Relaxed structures from a DFT study of one He atom in amorphous GeS2

They can include metastable forms, forms that only their symmetry keeps from distorting, and reference structures, such as a clean host or a free molecule. Many lattices were held, and may come from another functional. Learned potentials proposed many of the starting structures, and made any amorphous part.

A cell of the film with one added He (34 Ge, 1 He and 68 S atoms), relaxed in r2SCAN+rVV10:
103
Lattice="13.929 0.1517 0.3745 0.147 13.489 0.2666 0.3714 0.2651 14.7419" pbc="T T T"
S 8.299 0.484 0.309
Ge 8.751 6.319 0.493
Ge 6.336 1.307 0.698
S 1.325 10.848 0.917
S 12.043 2.147 0.975
S 3.123 2.829 0.994
S 10.069 7.81 1.516
S 4.71 5.826 1.718
Ge 2.671 6.723 1.79
S 13.163 8.396 2.155
S 8.322 5.027 2.276
S 1.079 0.75 2.624
Ge 0.916 9.452 2.596
S 1.3 5.215 2.696
Ge 12.81 1.073 2.78
S 6.004 1.88 2.839
S 11.85 12.633 2.794
S 11.867 5.033 2.866
Ge 10.008 6.235 3.099
S 2.822 8.445 3.194
Ge 13.385 6.551 3.371
S 7.232 8.878 3.35
S 4.904 11.751 4.129
S 10.714 9.823 4.247
S 8.188 12.476 4.21
Ge 6.221 13.546 4.339
S 6.032 7.569 4.384
S 3.122 3.013 4.473
S 0.444 10.606 4.463
Ge 6.869 10.725 4.547
Ge 12.258 11.382 4.584
Ge 1.391 1.636 4.651
S 12.017 1.817 4.758
S 9.625 6.747 5.237
S 13.503 3.025 5.482
S 13.318 7.198 5.504
Ge 11.322 8.157 5.575
S 5.832 1.034 6.084
S 5.458 4.732 6.142
S 2.149 13.332 6.1
Ge 3.418 3.875 6.5
S 11.703 12.424 6.502
Ge 6.235 8.133 6.573
S 7.235 10.1 6.67
S 1.935 5.523 6.806
Ge 3.821 0.545 6.92
S 4.106 8.617 7.128
S 9.612 3.884 7.802
S 11.277 8.625 7.75
S 7.449 6.903 8.011
Ge 11.615 10.795 8.01
S 3.224 2.35 8.119
Ge 3.09 6.93 8.123
Ge 6.075 5.168 8.234
S 4.499 12.155 8.239
S 8.364 0.448 9.005
S 13.712 10.843 9.04
S 11.969 0.775 9.294
Ge 8.52 2.635 9.306
S 12.753 4.458 9.303
S 1.469 7.948 9.304
S 6.441 3.382 9.516
S 4.354 5.749 9.505
S 10.118 11.015 9.6
Ge 10.588 4.598 9.688
Ge 13.734 12.873 9.707
Ge 3.151 11.809 9.971
S 9.891 6.614 10.304
S 1.584 13.471 10.273
S 1.719 4.57 10.441
Ge 10.27 13.104 10.398
Ge 2.551 9.458 10.556
S 4.554 8.662 10.977
S 9.775 3.048 11.09
He 6.86 6.503 11.256
Ge 13.511 4.608 11.404
S 7.475 10.095 11.652
S 4.444 12.324 11.737
S 3.762 2.223 12.097
Ge 5.333 10.328 12.226
S 12.894 2.635 12.301
S 13.049 6.605 12.289
Ge 10.825 6.778 12.331
Ge 2.703 4.163 12.378
S 1.356 9.991 12.387
S 10.503 13.091 12.538
S 4.313 5.585 12.923
S 10.63 8.914 12.911
Ge 8.219 12.892 13.426
Ge 8.51 9.398 13.532
S 10.117 5.239 13.776
S 1.113 4.383 13.945
S 1.415 0.589 14.073
Ge 3.478 1.504 14.177
Ge 14.053 2.56 14.213
Ge 2.624 9.662 14.218
S 7.394 7.602 14.288
S 6.812 3.566 14.389
S 4.84 10.019 14.371
S 2.158 7.531 14.563
Ge 4.886 4.557 14.831
S 8.639 11.06 14.918
S 5.25 13.592 15.001

A cell of the film with one added He (34 Ge, 1 He and 68 S atoms), relaxed in r2SCAN+rVV10:
103
Lattice="13.929 0.1517 0.3745 0.147 13.489 0.2666 0.3714 0.2651 14.7419" pbc="T T T"
S 8.292 0.5 0.36
Ge 8.74 6.295 0.523
Ge 6.316 1.302 0.728
S 1.294 10.834 0.944
S 12.019 2.129 0.982
S 3.097 2.813 1.012
S 10.054 7.788 1.546
S 4.684 5.815 1.743
Ge 2.645 6.713 1.827
S 13.138 8.372 2.181
S 8.31 5.004 2.307
S 1.032 0.703 2.644
Ge 0.879 9.439 2.624
S 1.283 5.197 2.729
Ge 12.765 1.042 2.787
S 11.797 12.607 2.802
S 5.96 1.848 2.871
S 11.852 5.01 2.899
Ge 9.995 6.214 3.13
S 2.785 8.435 3.233
S 7.152 8.816 3.309
Ge 13.367 6.531 3.401
S 4.837 11.71 4.123
S 8.124 12.405 4.181
S 10.682 9.794 4.269
Ge 6.171 13.494 4.342
S 5.986 7.485 4.361
S 3.058 2.955 4.49
S 0.395 10.599 4.486
Ge 6.795 10.658 4.514
Ge 12.207 11.369 4.601
Ge 1.333 1.576 4.675
S 11.957 1.79 4.757
S 9.613 6.732 5.266
S 13.45 2.974 5.506
S 13.304 7.183 5.533
Ge 11.309 8.144 5.605
S 5.798 0.975 6.091
S 5.394 4.662 6.125
S 2.103 13.28 6.134
Ge 3.361 3.818 6.513
Ge 6.21 8.046 6.546
S 11.632 12.414 6.515
S 7.194 10.024 6.625
Ge 3.789 0.493 6.938
S 1.899 5.475 6.858
S 4.1 8.549 7.148
S 9.612 3.866 7.818
S 11.27 8.629 7.78
S 7.44 6.767 7.935
Ge 11.651 10.795 8.031
S 3.189 2.299 8.137
Ge 6.044 5.069 8.21
Ge 3.086 6.872 8.161
S 4.489 12.107 8.251
S 13.811 10.868 8.928
S 8.441 0.39 9.019
He 8.323 9.096 9.162
S 12.039 0.793 9.328
Ge 8.531 2.584 9.3
S 12.716 4.478 9.328
S 1.484 7.917 9.347
S 6.425 3.268 9.467
S 4.374 5.697 9.529
Ge 10.551 4.595 9.719
Ge 13.793 12.869 9.678
S 10.309 11.012 9.754
Ge 3.17 11.772 10.004
S 1.613 13.433 10.319
S 9.815 6.593 10.357
S 1.698 4.55 10.456
Ge 10.356 13.129 10.461
Ge 2.581 9.422 10.589
S 4.59 8.639 11.016
S 9.749 3.026 11.104
Ge 13.489 4.609 11.425
S 7.483 10.132 11.739
S 4.459 12.305 11.764
S 3.753 2.216 12.114
S 12.869 2.638 12.321
S 13.026 6.612 12.294
Ge 5.335 10.312 12.281
Ge 2.686 4.153 12.393
Ge 10.801 6.771 12.362
S 1.368 9.966 12.408
S 10.534 13.142 12.607
S 4.296 5.576 12.942
S 10.627 8.904 12.956
Ge 8.237 12.897 13.478
Ge 8.517 9.402 13.601
S 10.125 5.222 13.814
S 1.096 4.374 13.961
S 1.4 0.579 14.082
Ge 3.464 1.493 14.191
Ge 14.035 2.55 14.227
S 7.397 7.583 14.294
Ge 2.61 9.648 14.256
S 6.789 3.563 14.425
S 4.823 10.004 14.421
S 2.137 7.518 14.599
Ge 4.857 4.549 14.855
S 8.67 11.064 14.985
S 5.241 13.584 15.009

A cell of the film with one added He (34 Ge, 1 He and 68 S atoms), relaxed in r2SCAN+rVV10:
103
Lattice="14.9965 0.2922 0.1177 0.3114 13.8391 -0.1146 0.1406 -0.1104 13.7035" pbc="T T T"
S 11.951 0.337 0.216
S 3.332 3.668 0.441
Ge 11.653 5.255 0.374
Ge 1.737 1.658 0.547
S 12.545 10.406 0.483
S 1.535 9.996 0.646
S 6.186 5.608 0.82
S 8.562 1.93 0.913
S 9.63 5.523 1.213
S 3.201 13.86 1.167
Ge 12.36 12.391 1.408
Ge 14.943 4.851 1.482
Ge 10.39 0.913 1.699
S 15.056 2.658 1.913
Ge 4.814 4.358 2.049
S 4.948 8.922 2.111
Ge 9.313 3.578 2.225
S 12.966 5.509 2.182
S 14.317 12.624 2.483
S 1.444 5.632 2.623
Ge 5.982 7.013 2.577
S 10.486 12.747 2.564
S 6.076 12.279 2.733
S 5.162 2.285 2.781
S 14.203 8.825 2.887
S 8.369 9.307 2.87
S 11.08 2.534 3.074
Ge 6.35 10.166 3.323
S 7.882 7.488 3.694
S 7.997 4.331 3.845
S 4.584 5.729 3.778
Ge 14.238 10.861 3.848
Ge 0.297 7.012 3.975
Ge 6.691 2.628 4.376
S 7.862 0.753 4.557
Ge 6.579 13.064 4.773
S 1.002 11.101 4.942
S 12.3 11.084 4.892
S 12.087 7.255 5.22
S 1.994 7.645 5.274
S 13.844 6.307 5.535
S 6.041 10.051 5.546
S 4.684 13.698 5.768
S 7.537 11.411 5.926
Ge 12.34 9.284 6.196
S 1.338 1.322 6.253
S 5.901 3.348 6.335
Ge 1.028 9.357 6.31
S 12.874 2.531 6.619
S 9.477 3.045 6.55
S 10.365 9.823 7.091
S 2.813 4.516 7.219
Ge 7.559 2.598 7.622
S 9.317 6.318 7.598
S 14.122 9.259 7.571
S 2.557 10.172 7.679
Ge 14.564 1.584 7.755
Ge 11.075 2.304 7.898
Ge 2.248 2.473 7.94
Ge 5.099 0.043 8.001
S 14.433 13.278 8.077
S 7.291 0.462 8.172
S 10.493 0.262 8.494
Ge 9.835 8.27 8.565
S 4.592 7.231 8.86
S 5.336 11.954 9.013
S 3.89 1.527 9.139
Ge 3.028 5.656 9.117
Ge 2.87 8.61 9.236
S 0.444 2.541 9.256
Ge 9.26 5.035 9.415
S 1.288 7.029 9.436
S 7.465 3.728 9.54
S 7.903 8.855 9.467
Ge 12.665 13.492 9.478
S 11.227 3.873 9.576
S 11.603 7.971 9.87
S 12.393 11.467 10.233
Ge 14.798 11.219 10.298
S 8.665 12.295 10.742
S 12.946 1.375 10.821
S 3.315 4.184 10.776
S 3.064 9.983 10.977
Ge 6.413 12.419 10.979
Ge 8.258 10.161 11.248
S 9.024 5.854 11.478
Ge 10.906 2.297 11.577
Ge 10.528 7.488 11.738
S 14.862 8.928 11.93
S 1.823 1.311 12.125
S 6.221 10.444 12.072
S 5.377 0.314 12.172
S 15.047 12.531 12.303
He 6.506 3.297 12.443
Ge 2.029 8.733 12.492
Ge 3.494 13.189 12.488
Ge 2.568 5.103 12.678
S 9.584 9.228 12.759
S 0.376 4.912 12.869
S 3.497 7.091 12.942
S 12.457 3.388 12.994
S 12.226 7.082 13.081
Ge 14.749 10.683 13.404

A cell of the film with one added He (34 Ge, 1 He and 68 S atoms), relaxed in r2SCAN+rVV10:
103
Lattice="14.9965 0.2922 0.1177 0.3114 13.8391 -0.1146 0.1406 -0.1104 13.7035" pbc="T T T"
S 11.949 0.339 0.219
S 3.333 3.666 0.435
Ge 11.652 5.253 0.374
Ge 1.741 1.659 0.545
S 12.548 10.411 0.48
S 1.541 10.005 0.644
S 6.201 5.579 0.793
S 8.558 1.933 0.915
S 9.633 5.523 1.22
S 3.21 13.863 1.162
Ge 12.359 12.392 1.41
Ge 14.947 4.85 1.472
Ge 10.386 0.915 1.702
S 15.059 2.658 1.91
Ge 4.826 4.347 2.034
S 4.969 8.914 2.082
Ge 9.31 3.578 2.23
S 12.97 5.507 2.178
Ge 6 7.001 2.543
S 14.313 12.626 2.489
S 1.451 5.634 2.609
S 10.482 12.746 2.562
S 6.079 12.273 2.729
S 5.165 2.28 2.785
S 14.204 8.828 2.875
S 8.382 9.305 2.86
S 11.077 2.534 3.079
Ge 6.359 10.158 3.309
S 7.893 7.481 3.67
S 4.595 5.732 3.751
Ge 14.236 10.858 3.848
S 7.996 4.33 3.851
Ge 0.303 7.014 3.957
Ge 6.689 2.628 4.384
S 7.859 0.752 4.563
Ge 6.579 13.059 4.77
S 0.998 11.094 4.945
S 12.297 11.074 4.894
S 12.085 7.247 5.203
S 1.993 7.639 5.268
S 13.844 6.296 5.5
S 6.045 10.039 5.532
S 4.684 13.69 5.767
S 7.537 11.402 5.919
Ge 12.337 9.27 6.193
S 1.33 1.327 6.255
S 5.897 3.35 6.343
Ge 1.027 9.347 6.31
S 12.866 2.536 6.633
S 9.465 3.051 6.566
S 10.363 9.81 7.09
S 2.799 4.521 7.221
Ge 7.549 2.602 7.641
S 9.297 6.316 7.616
S 14.12 9.243 7.57
S 2.558 10.168 7.675
Ge 14.559 1.58 7.76
Ge 11.064 2.3 7.908
Ge 2.245 2.474 7.942
Ge 5.097 0.042 7.999
S 14.428 13.274 8.076
S 7.289 0.462 8.173
S 10.488 0.253 8.492
He 13.717 5.716 8.589
Ge 9.819 8.271 8.574
S 4.606 7.232 8.86
S 5.34 11.962 9.026
S 3.889 1.529 9.134
Ge 3.039 5.659 9.118
Ge 2.887 8.615 9.239
S 0.444 2.529 9.265
Ge 9.236 5.031 9.434
S 1.307 7.039 9.45
S 7.892 8.872 9.476
Ge 12.66 13.487 9.478
S 7.445 3.72 9.568
S 11.201 3.863 9.592
S 11.583 7.984 9.886
S 12.393 11.462 10.234
Ge 14.799 11.219 10.297
S 8.676 12.307 10.747
S 12.939 1.371 10.82
S 3.326 4.185 10.775
S 3.075 9.989 10.98
Ge 6.426 12.447 10.985
Ge 8.255 10.177 11.257
S 9.007 5.859 11.494
Ge 10.898 2.283 11.591
Ge 10.511 7.492 11.753
S 14.867 8.93 11.933
S 1.826 1.315 12.123
S 6.222 10.476 12.085
S 5.394 0.354 12.165
S 15.05 12.534 12.299
Ge 2.035 8.739 12.492
Ge 3.518 13.207 12.48
Ge 2.574 5.105 12.675
S 9.57 9.233 12.773
S 0.381 4.906 12.859
S 3.499 7.095 12.944
S 12.455 3.386 12.993
S 12.216 7.085 13.085
Ge 14.753 10.689 13.404

A cell of the film with one added He (34 Ge, 1 He and 68 S atoms), relaxed in r2SCAN+rVV10:
103
Lattice="14.9965 0.2922 0.1177 0.3114 13.8391 -0.1146 0.1406 -0.1104 13.7035" pbc="T T T"
S 11.951 0.333 0.216
S 3.336 3.665 0.435
Ge 11.655 5.252 0.376
Ge 1.74 1.66 0.542
S 12.549 10.404 0.478
S 1.539 9.999 0.644
S 6.203 5.579 0.792
S 8.56 1.928 0.913
S 9.635 5.519 1.222
S 3.209 13.863 1.156
Ge 12.36 12.386 1.407
Ge 14.95 4.849 1.484
Ge 10.388 0.91 1.699
S 15.059 2.655 1.91
Ge 4.83 4.345 2.033
S 4.97 8.911 2.083
Ge 9.312 3.573 2.229
S 12.971 5.507 2.182
Ge 6.003 6.999 2.542
S 14.314 12.619 2.488
S 1.45 5.627 2.629
S 10.482 12.74 2.557
S 6.077 12.27 2.731
S 5.168 2.277 2.78
S 14.207 8.819 2.887
S 8.382 9.304 2.863
S 11.078 2.528 3.078
Ge 6.359 10.155 3.311
S 7.895 7.479 3.671
S 7.996 4.326 3.847
S 4.598 5.729 3.75
Ge 14.237 10.855 3.851
Ge 0.301 7.008 3.977
Ge 6.689 2.623 4.381
S 7.859 0.747 4.563
Ge 6.577 13.056 4.772
S 1 11.096 4.945
S 12.299 11.075 4.897
S 12.089 7.247 5.226
S 1.997 7.642 5.277
S 13.848 6.301 5.536
S 6.044 10.036 5.534
S 4.682 13.689 5.767
S 7.535 11.401 5.921
S 1.328 1.33 6.246
Ge 12.339 9.276 6.204
S 5.891 3.347 6.336
Ge 1.031 9.352 6.315
S 12.86 2.538 6.625
S 9.458 3.052 6.563
S 10.361 9.817 7.092
S 2.804 4.522 7.218
Ge 7.542 2.606 7.639
S 9.299 6.321 7.616
S 14.125 9.25 7.577
Ge 14.555 1.585 7.749
S 2.566 10.175 7.675
Ge 11.058 2.296 7.9
Ge 2.242 2.476 7.935
Ge 5.094 0.043 8
S 14.429 13.278 8.069
S 7.285 0.467 8.176
S 10.487 0.247 8.481
Ge 9.816 8.277 8.575
S 4.611 7.233 8.856
S 5.34 11.964 9.027
S 3.881 1.528 9.133
Ge 3.042 5.662 9.114
Ge 2.893 8.618 9.234
S 0.438 2.534 9.255
Ge 9.231 5.032 9.43
S 1.31 7.044 9.436
S 7.888 8.874 9.478
Ge 12.66 13.489 9.471
S 7.431 3.734 9.56
S 11.188 3.854 9.587
S 11.578 7.997 9.888
He 13.766 5.661 10.246
S 12.397 11.464 10.23
Ge 14.802 11.223 10.294
S 8.676 12.307 10.748
S 12.935 1.374 10.814
S 3.327 4.188 10.774
S 3.078 9.988 10.979
Ge 6.426 12.451 10.986
Ge 8.252 10.178 11.259
S 9.009 5.856 11.493
Ge 10.896 2.281 11.593
Ge 10.51 7.493 11.754
S 14.871 8.928 11.927
S 1.823 1.318 12.119
S 6.221 10.482 12.088
S 5.393 0.359 12.161
S 15.051 12.532 12.3
Ge 2.037 8.738 12.49
Ge 3.516 13.21 12.474
Ge 2.581 5.106 12.676
S 9.563 9.231 12.776
S 0.389 4.912 12.873
S 3.505 7.096 12.945
S 12.457 3.389 12.989
S 12.215 7.085 13.087
Ge 14.753 10.684 13.4

A cell of the film with one added He (34 Ge, 1 He and 68 S atoms), relaxed in r2SCAN+rVV10:
103
Lattice="14.9965 0.2922 0.1177 0.3114 13.8391 -0.1146 0.1406 -0.1104 13.7035" pbc="T T T"
S 11.944 0.333 0.223
S 3.325 3.66 0.433
Ge 11.656 5.252 0.38
Ge 1.734 1.652 0.545
S 12.539 10.406 0.496
S 1.528 10 0.661
S 6.197 5.577 0.766
S 8.556 1.934 0.911
S 9.633 5.523 1.214
S 3.206 13.858 1.162
Ge 12.354 12.391 1.42
Ge 14.943 4.845 1.489
Ge 10.381 0.914 1.703
S 15.055 2.65 1.915
Ge 4.828 4.348 2.017
S 4.966 8.925 2.052
Ge 9.307 3.579 2.225
S 12.966 5.503 2.191
Ge 6 7.011 2.506
S 14.311 12.623 2.494
S 1.444 5.624 2.631
S 10.476 12.748 2.569
S 6.075 12.289 2.713
S 5.163 2.285 2.779
S 8.382 9.324 2.814
S 14.203 8.819 2.897
S 11.07 2.534 3.079
Ge 6.36 10.17 3.277
S 7.904 7.494 3.616
S 4.593 5.747 3.719
S 7.989 4.337 3.841
Ge 14.239 10.857 3.855
Ge 0.3 7.006 3.982
Ge 6.688 2.63 4.375
S 7.859 0.755 4.554
Ge 6.578 13.062 4.758
S 1.005 11.093 4.947
S 12.3 11.081 4.9
S 12.09 7.252 5.226
S 1.996 7.636 5.284
S 13.846 6.303 5.544
S 6.048 10.041 5.501
S 4.684 13.689 5.761
S 7.539 11.403 5.898
Ge 12.341 9.28 6.203
S 1.336 1.331 6.254
S 5.895 3.338 6.339
He 6.266 6.661 6.336
Ge 1.031 9.35 6.317
S 12.873 2.534 6.624
S 9.472 3.049 6.56
S 10.367 9.819 7.099
S 2.815 4.529 7.227
Ge 7.556 2.6 7.634
S 9.338 6.311 7.611
S 14.124 9.257 7.578
S 2.557 10.167 7.689
Ge 14.565 1.588 7.758
Ge 11.074 2.305 7.904
Ge 2.249 2.482 7.939
Ge 5.099 0.043 7.994
S 14.438 13.281 8.081
S 7.291 0.461 8.17
S 10.496 0.26 8.495
Ge 9.841 8.267 8.577
S 4.584 7.238 8.922
S 5.339 11.96 9.016
S 3.892 1.53 9.131
Ge 3.018 5.66 9.132
S 0.445 2.546 9.258
Ge 2.856 8.615 9.259
Ge 9.258 5.028 9.428
S 1.276 7.031 9.45
S 7.904 8.853 9.47
Ge 12.667 13.491 9.48
S 7.46 3.724 9.556
S 11.226 3.867 9.586
S 11.607 7.975 9.885
S 12.392 11.466 10.235
Ge 14.796 11.219 10.31
S 8.672 12.295 10.74
S 12.95 1.372 10.826
S 3.305 4.18 10.782
S 3.05 9.993 10.996
Ge 6.422 12.435 10.979
Ge 8.255 10.164 11.249
S 9.024 5.851 11.489
Ge 10.909 2.291 11.583
Ge 10.526 7.487 11.748
S 14.855 8.93 11.944
S 1.82 1.308 12.123
S 6.218 10.459 12.07
S 5.391 0.34 12.162
S 15.042 12.532 12.314
Ge 2.022 8.737 12.509
Ge 3.512 13.2 12.48
Ge 2.561 5.103 12.681
S 9.576 9.227 12.763
S 0.37 4.909 12.877
S 12.46 3.384 13
S 3.488 7.092 12.951
S 12.224 7.082 13.092
Ge 14.742 10.686 13.417

A cell of the film with one added He (34 Ge, 1 He and 68 S atoms), relaxed in r2SCAN+rVV10:
103
Lattice="14.9965 0.2922 0.1177 0.3114 13.8391 -0.1146 0.1406 -0.1104 13.7035" pbc="T T T"
S 11.95 0.345 0.225
S 3.353 3.684 0.425
Ge 11.688 5.271 0.373
Ge 1.756 1.673 0.534
S 12.555 10.422 0.511
S 6.241 5.589 0.743
S 1.545 9.993 0.665
S 8.568 1.955 0.91
S 3.23 13.88 1.149
S 9.661 5.541 1.199
Ge 12.373 12.41 1.431
Ge 14.969 4.867 1.484
Ge 10.39 0.931 1.706
S 0.085 2.379 1.791
Ge 4.862 4.379 2.002
S 5.029 8.952 2.001
Ge 9.326 3.604 2.217
S 12.992 5.525 2.187
Ge 6.051 7.037 2.475
S 14.337 12.647 2.493
S 1.471 5.647 2.625
S 10.496 12.768 2.582
S 6.115 12.317 2.692
S 5.185 2.319 2.78
S 8.427 9.357 2.804
S 14.229 8.846 2.905
S 11.087 2.556 3.073
Ge 6.399 10.197 3.251
S 7.946 7.524 3.597
S 4.631 5.791 3.692
S 8.018 4.367 3.839
Ge 14.274 10.886 3.862
Ge 0.334 7.03 3.979
Ge 6.716 2.661 4.374
S 7.887 0.783 4.545
Ge 6.607 13.088 4.742
S 1.043 11.12 4.947
S 12.336 11.109 4.907
S 12.125 7.275 5.229
S 2.033 7.665 5.274
S 13.882 6.328 5.544
S 6.068 10.062 5.471
S 4.71 13.712 5.74
S 7.557 11.421 5.882
S 1.362 1.355 6.231
He 6.243 6.539 6.245
Ge 12.374 9.303 6.205
S 5.925 3.35 6.341
Ge 1.068 9.374 6.315
S 12.896 2.545 6.607
S 9.502 3.059 6.556
S 10.396 9.835 7.094
S 2.844 4.551 7.217
Ge 7.588 2.61 7.632
S 9.37 6.318 7.599
S 14.16 9.282 7.577
Ge 14.592 1.601 7.737
S 2.597 10.186 7.686
Ge 11.106 2.313 7.896
Ge 2.27 2.503 7.92
Ge 5.118 0.062 7.976
S 14.471 13.297 8.069
S 7.313 0.47 8.16
S 10.531 0.271 8.495
Ge 9.868 8.276 8.562
S 4.618 7.255 8.917
S 5.355 11.976 8.994
S 3.909 1.545 9.115
Ge 3.049 5.68 9.124
S 0.466 2.564 9.237
Ge 2.891 8.633 9.255
Ge 9.294 5.038 9.419
S 1.306 7.054 9.436
S 7.933 8.86 9.456
Ge 12.708 13.506 9.478
S 7.499 3.732 9.558
S 11.26 3.876 9.579
S 11.637 7.991 9.871
S 12.43 11.484 10.239
Ge 14.833 11.233 10.328
S 8.691 12.309 10.717
S 12.985 1.387 10.826
S 3.324 4.194 10.77
S 3.069 10.012 10.994
Ge 6.44 12.446 10.956
Ge 8.28 10.178 11.23
S 9.061 5.867 11.477
Ge 10.941 2.302 11.579
Ge 10.561 7.505 11.736
S 14.868 8.958 11.934
S 6.24 10.469 12.045
S 5.41 0.348 12.146
S 1.839 1.328 12.112
S 15.065 12.547 12.337
Ge 2.038 8.752 12.501
Ge 3.528 13.216 12.469
Ge 2.587 5.118 12.671
S 9.602 9.245 12.746
S 0.396 4.934 12.872
S 3.513 7.11 12.925
S 12.491 3.405 12.991
S 12.252 7.106 13.09
Ge 14.758 10.698 13.431

A cell of the film with one added He (34 Ge, 1 He and 68 S atoms), relaxed in r2SCAN+rVV10:
103
Lattice="14.9965 0.2922 0.1177 0.3114 13.8391 -0.1146 0.1406 -0.1104 13.7035" pbc="T T T"
S 11.914 0.312 0.239
Ge 11.643 5.248 0.397
S 3.308 3.667 0.47
S 12.532 10.393 0.518
Ge 1.705 1.666 0.578
S 1.52 9.991 0.687
S 6.166 5.599 0.816
S 8.527 1.913 0.938
S 9.605 5.502 1.204
S 3.167 13.866 1.196
Ge 12.333 12.376 1.444
Ge 14.922 4.858 1.522
Ge 10.356 0.896 1.723
S 15.026 2.663 1.946
Ge 4.807 4.353 2.063
S 4.889 8.914 2.127
Ge 9.29 3.567 2.235
S 12.941 5.517 2.215
He 11.004 8.191 2.336
S 14.292 12.617 2.514
Ge 5.963 7.017 2.568
S 10.458 12.732 2.597
S 1.432 5.626 2.664
S 5.159 2.286 2.804
S 5.998 12.296 2.768
S 14.196 8.814 2.93
S 8.297 9.365 2.858
S 11.054 2.523 3.088
Ge 6.271 10.179 3.34
S 7.869 7.522 3.66
S 4.585 5.728 3.788
S 7.988 4.335 3.859
Ge 14.227 10.855 3.881
Ge 0.299 7.01 4.021
Ge 6.681 2.634 4.404
S 7.835 0.747 4.588
Ge 6.541 13.069 4.804
S 12.283 11.067 4.918
S 0.988 11.104 4.973
S 12.093 7.228 5.291
S 1.995 7.656 5.313
S 13.864 6.304 5.598
S 5.983 10.051 5.565
S 4.657 13.704 5.816
S 7.492 11.399 5.94
Ge 12.329 9.274 6.233
S 1.321 1.335 6.278
Ge 1.02 9.364 6.349
S 5.894 3.355 6.365
S 12.856 2.541 6.648
S 9.459 3.049 6.586
S 10.344 9.814 7.104
S 2.798 4.525 7.252
S 9.276 6.321 7.634
S 14.113 9.275 7.61
Ge 7.545 2.601 7.663
S 2.55 10.181 7.717
Ge 14.547 1.591 7.78
Ge 11.06 2.306 7.929
Ge 5.081 0.051 8.044
Ge 2.229 2.482 7.968
S 14.425 13.284 8.099
S 7.275 0.463 8.204
S 10.485 0.258 8.515
Ge 9.806 8.274 8.592
S 4.582 7.236 8.904
S 5.326 11.969 9.068
S 3.868 1.538 9.173
Ge 3.013 5.664 9.15
S 0.424 2.546 9.283
Ge 2.862 8.619 9.275
Ge 9.236 5.032 9.448
S 1.277 7.042 9.467
S 7.885 8.885 9.499
Ge 12.658 13.491 9.5
S 7.446 3.72 9.588
S 11.205 3.872 9.61
S 11.582 7.975 9.885
Ge 14.795 11.228 10.341
S 12.389 11.467 10.262
S 12.932 1.373 10.848
S 3.289 4.188 10.808
S 8.659 12.317 10.791
S 3.057 9.99 11.019
Ge 6.408 12.447 11.031
Ge 8.251 10.18 11.287
S 8.996 5.871 11.501
Ge 10.894 2.29 11.615
Ge 10.515 7.488 11.756
S 14.85 8.941 11.959
S 6.218 10.468 12.12
S 5.366 0.348 12.213
S 1.797 1.324 12.155
S 15.03 12.536 12.352
Ge 2.017 8.739 12.528
Ge 3.482 13.21 12.514
Ge 2.547 5.106 12.712
S 9.582 9.23 12.786
S 0.356 4.923 12.91
S 12.45 3.372 13.033
S 3.481 7.093 12.971
S 12.227 7.059 13.073
Ge 14.735 10.685 13.448

A cell of the film with one added He (34 Ge, 1 He and 68 S atoms), relaxed in r2SCAN+rVV10:
103
Lattice="14.6854 0.0583 -0.0755 0.0581 14.6414 -0.42 -0.0757 -0.42 13.9816" pbc="T T T"
Ge 13.585 11.76 -0.193
S 0.348 10.081 0.057
S 9.803 14.105 0.446
S 7.573 11.135 0.496
Ge 7.581 13.345 0.519
S 8.092 6.057 0.557
S 14.557 13.579 0.64
S 11.722 10.988 0.842
Ge 7.428 3.962 0.95
Ge 1.587 7.251 1.125
S 3.044 8.949 1.117
S 9.293 3.019 1.816
S 2.392 5.376 2.042
Ge 10.892 12.658 1.962
S 3.199 12.219 2.078
S 5.612 3.865 2.229
Ge 8.954 0.965 2.541
Ge 7.726 7.008 2.549
S 5.606 7.613 2.494
S 14.626 7.672 2.504
Ge 1.103 12.867 2.487
S 6.935 0.045 2.621
Ge 8.026 10.604 2.626
S 9.164 8.702 2.71
Ge 2.46 10.236 2.848
S 12.213 14.038 3.043
S 0.415 10.966 3.442
Ge 0.772 5.76 3.531
S 9.476 12.032 3.54
S 13.957 4.189 3.699
S 6.225 11.017 3.832
S 0.868 0.198 3.969
S 4.63 14.22 4.075
Ge 6.494 4.341 4.21
S 8.336 5.591 4.163
Ge 5.395 8.979 4.251
Ge 10.51 0.599 4.43
S 3.254 9.333 4.737
S 7.213 2.429 5.139
S 11.52 2.423 5.164
Ge 2.641 0.36 5.292
S 4.882 5.288 5.431
Ge 5.29 1.374 5.633
S 3.353 2.487 5.571
S 1.353 5.935 5.675
Ge 14.289 4.615 5.869
S 6.545 8.533 6.078
S 11.875 11.603 6.144
S 14.014 8.561 6.252
S 9.711 -0.118 6.386
S 10.288 8.281 6.395
S 12.422 5.416 6.76
Ge 6.162 6.453 6.827
Ge 12.239 9.447 6.822
S 2.225 14.126 6.858
S 0.192 2.685 6.979
Ge 11.316 1.291 7.114
S 8.154 5.618 7.388
S 4.837 11.665 7.364
S 13.203 0.159 7.526
S 5.896 0.603 7.617
S 8.683 11.095 7.717
Ge 4.301 13.829 7.671
Ge 12.539 12.807 7.848
Ge 9.623 9.149 8.299
S 3.133 10.941 8.25
S 14.567 12.025 8.5
S 10.522 2.622 8.682
Ge 11.903 4.398 8.687
S 5.334 6.633 8.892
Ge 0.635 3.371 9.047
S 11.675 9.6 9.141
S 2.191 4.992 9.156
Ge 7.521 6.363 9.381
Ge 9.212 12.353 9.435
S 11.073 13.551 9.383
S 7.472 13.75 9.582
S 10.747 5.96 9.69
Ge 12.718 7.331 9.748
S 4.106 14.017 9.9
S 5.113 2.92 10.016
S 8.355 8.351 9.953
S 1.52 1.583 10.055
S 13.573 4.126 10.147
Ge 3.561 11.883 10.254
S 0.565 9.041 10.411
Ge 0.102 11.225 10.658
Ge 3.332 4.016 10.808
S 5.354 10.756 11.01
S 8.024 5.011 11.076
Ge 6.894 12.34 11.2
S 8.904 11.373 11.451
Ge 6.115 4.057 11.632
S 12.943 11.847 11.713
S 1.881 12.096 11.713
S 1.922 2.59 11.81
S 12.4 7.773 12.077
S 4.395 5.351 12.269
Ge 14.492 8.3 12.308
S 6.298 13.71 12.88
S 1.041 6.431 12.966
S 6.788 2.481 13.087
He 11.723 4.524 13.772
